Relaxed structures: In0.0625Al0.125Ga0.8125As/In0.6875Al0.25Ga0.0625As0.3125P0.6875 on GaAs(001)

Each layer is strained to the substrate's lattice, and an alloy is one quasirandom cell.

Bulk In0.6875Al0.25Ga0.0625As0.3125P0.6875, strained in its (001) plane (4 Al, 5 As, 1 Ga, 11 In and 11 P atoms), relaxed in r2SCAN+rVV10:
32
Lattice="7.9917 0 0 0 7.9917 0 0 0 11.9438" pbc="T T T"
In 0.028 4.047 0.747
In 3.961 4.048 0.818
In 7.969 7.944 0.782
Al 4.006 7.93 0.869
P 2.073 7.88 2.244
P 5.908 7.877 2.26
P 1.986 4.108 2.361
As 6 4.09 2.382
In 2.029 1.971 3.729
Al 2.017 6.028 3.729
In 5.962 1.907 3.761
Al 5.967 6.074 3.772
P 0.003 6.033 5.014
P 3.986 6.101 5.126
P 7.989 1.994 5.212
P 3.998 1.897 5.326
In 7.929 4.067 6.63
In 4.051 4.053 6.652
Ga 3.973 7.944 6.653
In 0.028 7.951 6.656
P 2.097 7.968 8.07
As 1.991 3.992 8.185
As 5.907 7.886 8.165
P 5.993 4.106 8.275
In 2.006 1.903 9.696
In 5.996 2.006 9.703
Al 6.008 5.984 9.692
In 2 6.061 9.697
P 7.9 6.015 11.095
P 0.011 1.982 11.233
As 4.1 6.105 11.208
As 3.994 1.883 11.36

A superlattice of the two layers (9 Al, 30 As, 21 Ga, 18 In and 18 P atoms), relaxed in r2SCAN:
96
Lattice="7.9917 0 0 0 7.9917 0 0 0 35.0374" pbc="T T T"
Ga 0.004 4.038 0.655
Ga 3.988 4.026 0.695
In 0.015 7.952 0.714
Ga 3.98 7.953 0.711
As 1.988 4.022 2.119
As 6 4.022 2.107
As 2.09 7.972 2.235
As 5.902 7.975 2.206
Ga 2.009 2.025 3.563
Ga 5.979 2.023 3.551
Ga 2.009 5.969 3.603
Ga 5.979 5.976 3.59
As 3.997 2.016 4.995
As 7.987 2 4.974
As 3.997 5.978 5.02
As 7.988 5.994 4.999
Ga 3.994 0.004 6.418
Al 7.987 0.004 6.412
Ga 3.996 3.994 6.417
Ga 7.989 3.994 6.411
As 1.991 0.002 7.844
As 5.996 0.003 7.846
As 2.008 3.994 7.82
As 5.981 3.99 7.822
Ga 2.012 2.015 9.254
Al 5.976 2.013 9.25
Ga 2.011 5.978 9.254
Ga 5.977 5.975 9.25
As 7.986 2.102 10.621
As 7.989 5.898 10.636
As 3.998 2 10.694
As 3.996 5.992 10.704
Ga 3.996 0.007 12.126
In 7.984 0.012 12.127
Ga 3.993 3.989 12.128
Ga 0 3.991 12.16
As 2.089 0.013 13.621
As 5.896 0.014 13.64
As 2.019 3.984 13.578
As 5.969 3.984 13.583
Ga 2.039 1.996 15.039
Ga 2.037 5.995 14.985
Ga 5.951 5.988 15.003
Ga 5.95 2.004 15.056
As 0.008 5.989 16.326
As 0.007 2.003 16.403
As 3.984 6.076 16.45
As 3.985 1.913 16.529
In 0.041 4.032 18.023
In 3.955 4.03 18.018
Al 3.982 7.95 18.021
In 0.01 7.955 18.007
P 5.892 7.88 19.425
P 2.097 7.902 19.468
P 2.013 4.096 19.605
As 5.981 4.092 19.6
Al 2.031 6.036 20.944
In 5.953 1.897 20.964
In 2.042 1.971 20.98
Al 5.959 6.089 20.97
P 0.001 6.039 22.214
P 3.993 6.108 22.348
P 7.978 1.993 22.426
P 4.013 1.898 22.562
In 7.926 4.072 23.844
In 4.057 4.059 23.883
In 0.026 7.949 23.872
Ga 3.978 7.943 23.883
P 2.095 7.967 25.289
As 1.988 3.992 25.412
As 5.912 7.884 25.39
P 5.999 4.107 25.507
In 2.009 1.896 26.926
In 6 2.001 26.933
Al 6.012 5.989 26.921
In 2.001 6.067 26.926
P 7.9 6.029 28.325
As 4.105 6.121 28.438
P 0.014 1.965 28.467
As 3.998 1.865 28.595
In 0.027 4.046 29.897
In 3.96 4.048 29.965
In 7.96 7.939 29.986
Al 4.016 7.925 30.078
P 2.073 7.867 31.448
P 1.985 4.114 31.498
As 6 4.092 31.52
P 5.909 7.877 31.503
In 2.026 1.994 32.879
Al 2.017 5.993 32.916
In 5.963 1.956 32.961
Al 5.969 6.022 32.973
P 0.01 5.927 34.227
P 3.98 5.997 34.332
P 0.021 2.076 34.396
P 3.971 1.987 34.499
